Relaxed surfaces of Li2GeN2 (I-42d)

Miller indices refer to the conventional cell with roughly a = 5.2 Å, c = 7.4 Å. A slab's termination, or an adsorbate's site, needn't be the most stable one. Unless it was free, the lattice is the bulk crystal's, which may come from another functional.

A (101) slab (12 Ge, 24 Li and 24 N atoms), relaxed in r2SCAN:
60
Lattice="5.2015 0 0 0 9.0199 0 0 0 26.8085" pbc="T T F"
Li 5.062 1.585 6.67
Li 0.787 4.982 6.907
N 0.884 3.113 6.999
Li 2.595 2.407 7.122
N 3.951 1.567 8.334
N 1.378 6.116 8.368
Ge 0.061 2.965 8.626
Li 2.372 4.357 8.808
Li 4.932 8.904 8.895
Ge 2.396 7.411 9.059
N 4.253 4.392 9.273
N 1.6 8.948 9.475
Ge 0.012 5.876 9.648
Ge 2.674 1.453 9.715
N 4.015 7.317 9.844
N 1.388 2.767 9.951
Li 3.783 3.51 10.999
Li 0.4 1.362 11.112
Li 0.826 8.006 11.173
N 3.639 1.506 11.318
N 0.992 5.99 11.252
Li 2.964 5.923 11.351
Li 1.231 3.926 11.51
Li 3.508 8.489 11.518
N 1.364 0.168 12.612
N 3.949 4.649 12.618
Ge 2.622 1.504 12.907
Ge 0.034 5.987 12.871
Li 4.878 2.9 13.265
N 4.241 7.499 13.325
N 1.64 2.993 13.484
Li 2.277 7.593 13.543
Ge 2.634 4.506 13.938
Ge 0.021 8.989 13.902
N 3.964 1.305 14.197
N 1.348 5.843 14.191
Li 0.907 2.004 15.29
Li 3.832 6.566 15.298
Li 0.363 4.57 15.457
N 1.038 8.986 15.49
Li 3.427 2.486 15.636
N 3.593 4.502 15.556
Li 3.001 0.111 15.697
Li 1.183 6.983 15.809
N 3.989 7.726 16.857
N 1.414 3.176 16.964
Ge 0.073 0.02 17.094
Ge 2.613 4.616 17.16
N 4.201 1.545 17.333
N 1.652 6.101 17.535
Ge 4.997 3.082 17.75
Li 2.332 1.589 17.913
Li 4.972 6.136 18
Ge 2.662 7.527 18.182
N 3.979 4.377 18.44
N 1.35 8.926 18.475
Li 5.195 8.085 19.687
N 3.485 7.38 19.81
Li 3.388 5.511 19.902
Li 2.462 8.908 20.138

A (101) slab (6 Ge, 12 Li and 12 N atoms), relaxed in r2SCAN with the first 10 atoms held:
30
Lattice="5.2061 0 0 -2.6077 4.5059 0 0 0 25.7867" pbc="T T F"
Li 1.482 3.648 11.279
N 3.099 2.355 11.575
Li -1.121 4.067 11.575
Li -0.179 1.604 11.871
N 0.496 4.217 12.893
Ge 2.608 1.498 13.169
N 0.813 1.393 13.7
Li 2.424 4.188 13.7
Ge 0.005 2.999 14.231
N 3.416 2.533 14.507
Li -1.467 3.694 6.95
N 0.269 0.834 7.305
Li 1.357 2.357 7.547
Li 3.589 1.095 7.576
N 3.043 2.704 8.614
Ge 0.023 0.022 8.942
Li -0.223 2.716 9.371
N 0.812 4.404 9.448
Ge 2.593 1.479 9.999
N 0.816 1.023 10.304
Li 1.362 0.436 15.623
N 0.526 3.879 15.796
Li 3.943 1.17 15.927
Li 2.213 2.807 16.025
N 0.671 1.443 17.349
Ge 0.007 3.192 17.464
N 3.398 3.038 17.686
Ge 5.099 0.012 18.114
Li 2.456 1.528 18.511
N 0.815 4.343 18.656

A (110) slab (6 Ge, 12 Li and 12 N atoms), relaxed in r2SCAN:
30
Lattice="5.2061 0 0 -0.0093 5.2061 0 0 0 24.5816" pbc="T T F"
Li 0.369 4.468 6.731
N 2.042 3.473 7.247
N 4.395 0.449 7.889
Li 3.616 2.358 7.978
Ge 2.72 4.895 7.995
Li 0.948 2.353 8.51
N 1.788 0.477 9.367
Ge 5.193 5.145 9.522
N 4.655 3.356 9.708
Li 2.873 4.116 10.453
Li 2.828 1.626 10.554
N 4.67 0.765 11.114
Ge 5.182 2.564 11.342
N 1.742 3.074 11.636
Li 1.152 5.116 11.944
Li 3.755 5.116 12.638
N 4.345 3.074 12.946
Ge 2.579 2.564 13.24
N 2.067 0.765 13.468
Li 0.225 1.626 14.028
Li 0.27 4.116 14.128
N 2.052 3.356 14.873
Ge 2.589 5.145 15.059
N 4.391 0.477 15.215
Li 3.551 2.353 16.072
Li 1.013 2.358 16.604
Ge 0.117 4.895 16.587
N 1.792 0.449 16.693
N 4.645 3.473 17.335
Li 2.972 4.468 17.85

A (112) slab (16 Ge, 32 Li and 32 N atoms), relaxed in r2SCAN with the first 32 atoms held:
80
Lattice="7.356 0 0 0 10.4122 0 0 0 24.4722" pbc="T T F"
N 0.221 1.795 10.309
N 1.618 4.398 10.309
N 0.221 7.001 10.309
N 1.618 9.604 10.309
N 3.457 2.107 10.622
N 5.738 4.71 10.622
N 3.457 7.313 10.622
N 5.738 9.916 10.622
Li 3.015 0.179 11.297
Li 6.18 2.782 11.297
Li 3.015 5.385 11.297
Li 6.18 7.988 11.297
Li 0.663 1.116 12.236
Li 1.176 3.719 12.236
Li 0.663 6.322 12.236
Li 1.176 8.925 12.236
Ge 3.678 2.598 12.417
Ge 5.517 5.201 12.417
Ge 3.678 7.805 12.417
Ge 5.517 10.408 12.417
N 5.296 1.79 12.912
N 3.899 4.393 12.912
N 5.296 6.996 12.912
N 3.899 9.599 12.912
N 2.06 2.103 13.225
N 7.135 4.706 13.225
N 2.06 7.309 13.225
N 7.135 9.912 13.225
Li 2.502 0.174 13.9
Li 6.693 2.777 13.9
Li 2.502 5.38 13.9
Li 6.693 7.983 13.9
Li 0.909 5.988 6.988
Ge 3.625 7.713 7.082
Li 1.295 9.077 7.144
Ge 3.692 2.557 7.623
Ge 5.412 10.349 7.589
N 5.286 1.732 7.671
Ge 5.458 5.22 7.711
N 3.845 9.507 7.667
N 3.91 4.324 7.772
Li 7.256 2.593 7.898
N 5.159 6.957 7.92
N 7.153 4.708 7.987
N 1.961 7.316 7.981
N 7.065 9.799 8.025
N 2.051 2.024 8.053
Li 6.844 7.826 8.479
Li 2.501 0.184 8.647
Li 2.512 5.384 8.649
Li 4.369 8.847 9.626
Ge 1.813 2.595 9.846
Ge 0.016 5.187 9.84
Ge 1.841 7.801 9.82
Ge 0.011 10.396 9.832
Li 5.047 1.275 9.852
Li 4.263 3.797 9.86
Li 4.972 6.451 9.911
Li 4.427 3.879 14.732
Li 4.834 1.132 14.796
Ge 1.797 7.761 15.044
Li 4.341 8.772 15.03
Ge 7.278 10.389 15.044
Ge 1.966 2.564 15.061
Ge 7.276 5.136 15.056
N 0.367 1.705 15.537
N 1.57 4.319 15.519
N 0.174 6.914 15.518
N 1.526 9.515 15.531
N 3.312 7.131 15.845
Li 5.039 6.275 15.937
N 5.745 9.874 15.868
N 3.443 1.924 15.979
N 5.832 4.418 15.955
Li 1.908 0.666 16.556
Li 7.237 3.207 16.58
Li 2.105 5.796 16.598
Li 6.943 8.451 16.567
Li 4.465 0.442 16.834
Li 4.519 3.327 16.842

A (112) slab (16 Ge, 32 Li and 32 N atoms), relaxed in r2SCAN with the first 32 atoms held:
80
Lattice="7.356 0 0 0 10.4122 0 0 0 24.4722" pbc="T T F"
N 0.221 1.795 10.309
N 1.618 4.398 10.309
N 0.221 7.001 10.309
N 1.618 9.604 10.309
N 3.457 2.107 10.622
N 5.738 4.71 10.622
N 3.457 7.313 10.622
N 5.738 9.916 10.622
Li 3.015 0.179 11.297
Li 6.18 2.782 11.297
Li 3.015 5.385 11.297
Li 6.18 7.988 11.297
Li 0.663 1.116 12.236
Li 1.176 3.719 12.236
Li 0.663 6.322 12.236
Li 1.176 8.925 12.236
Ge 3.678 2.598 12.417
Ge 5.517 5.201 12.417
Ge 3.678 7.805 12.417
Ge 5.517 10.408 12.417
N 5.296 1.79 12.912
N 3.899 4.393 12.912
N 5.296 6.996 12.912
N 3.899 9.599 12.912
N 2.06 2.103 13.225
N 7.135 4.706 13.225
N 2.06 7.309 13.225
N 7.135 9.912 13.225
Li 2.502 0.174 13.9
Li 6.693 2.777 13.9
Li 2.502 5.38 13.9
Li 6.693 7.983 13.9
Li 0.907 5.991 6.989
Ge 3.627 7.714 7.082
Li 1.291 9.074 7.142
Ge 3.692 2.558 7.621
Ge 5.413 10.352 7.589
N 5.288 1.735 7.671
Ge 5.458 5.222 7.711
N 3.847 9.509 7.665
N 3.911 4.325 7.773
Li 7.258 2.596 7.894
N 5.16 6.959 7.921
N 7.154 4.708 7.987
N 1.961 7.317 7.98
N 7.065 9.799 8.025
N 2.052 2.026 8.052
Li 6.845 7.827 8.481
Li 2.498 0.183 8.643
Li 2.51 5.383 8.648
Li 4.369 8.848 9.623
Ge 1.813 2.595 9.846
Ge 0.016 5.187 9.84
Ge 1.841 7.801 9.82
Ge 0.011 10.396 9.832
Li 5.048 1.276 9.852
Li 4.263 3.798 9.858
Li 4.971 6.451 9.911
Li 4.854 1.159 14.81
Li 4.392 3.939 14.753
Li 4.353 8.761 15.006
Ge 7.281 10.389 15.041
Ge 1.96 2.561 15.06
Ge 7.285 5.136 15.056
Ge 1.801 7.76 15.05
N 0.356 1.705 15.531
N 1.581 4.317 15.511
N 0.173 6.913 15.514
N 1.523 9.511 15.536
N 3.33 7.131 15.832
Li 5.062 6.285 15.947
N 5.745 9.868 15.862
N 3.43 1.906 15.983
N 5.839 4.413 15.956
Li 1.879 0.668 16.561
Li 7.267 3.218 16.578
Li 2.155 5.774 16.588
Li 6.956 8.451 16.561
Li 4.407 0.374 16.808
Li 4.566 3.267 16.837

A (301) slab (14 Ge, 28 Li and 28 N atoms), relaxed in r2SCAN with the first 25 atoms held:
70
Lattice="5.2015 0 0 -2.6007 11.3555 0 0 0 25.6391" pbc="T T F"
Li 3.901 0.218 10.876
Ge 2.601 2.991 11.156
Li -0.362 9.565 11.367
N 1.613 9.565 11.367
Ge 0 4.784 11.578
Li 1.3 7.557 11.858
N -1.3 11.287 12.093
Li 0.362 1.797 12.211
N 3.589 1.797 12.211
N 1.3 3.661 12.329
Li -1.3 7.391 12.563
Ge 2.601 10.164 12.844
N -0.988 5.383 13.055
Li 2.238 5.383 13.055
Ge 2.601 0.602 13.266
Li 3.901 3.375 13.546
N 1.3 7.105 13.781
N -1.613 8.97 13.899
Li 0.362 8.97 13.899
N 1.3 10.835 14.016
Li 1.3 3.209 14.251
Ge 0 5.982 14.531
N 1.613 1.201 14.742
Li 4.839 1.201 14.742
Ge 2.601 7.775 14.953
N 0.163 4.373 5.471
N 0.459 5.423 5.62
Li -0.446 2.457 6.372
N 0.934 1.389 7.084
Li 0.484 7.259 7.082
Ge 2.457 2.047 8.039
Li 2.974 7.3 8.007
Ge 0.032 0.242 8.118
N -0.697 6.154 8.077
Li 3.525 4.544 8.477
Li 0.204 10.061 8.484
N 1.318 8.264 8.646
N 3.594 0.596 8.81
N -1.674 10.298 8.962
Li 0.628 4.618 9.134
Ge 0.03 7.126 9.483
Li -0.393 2.418 9.653
N 1.571 2.444 9.688
Ge 2.557 9.012 9.88
Li 1.627 0.445 10.188
N 3.932 4.093 10.388
Li 2.951 5.963 10.452
N 1.007 6.009 10.607
N -1.32 7.869 10.573
Li -1.046 10.604 15.304
N 3.901 2.893 15.518
N 1.013 4.765 15.507
Li 2.958 4.793 15.701
N -1.273 6.682 15.745
Li 1.71 10.334 15.898
Ge 2.595 1.737 16.223
Li -0.36 8.37 16.361
N 1.572 8.352 16.423
Ge 0.045 3.621 16.619
Li 0.623 6.099 17.024
N 3.555 0.437 17.135
N -1.444 10.076 17.238
N 1.345 2.478 17.446
Li 0.28 0.672 17.56
Li 3.574 6.177 17.72
N -0.685 4.56 18.037
Ge 2.563 8.772 17.974
Li 2.983 3.431 18.14
Ge 0.178 10.468 18.123
Li 0.469 3.403 18.997
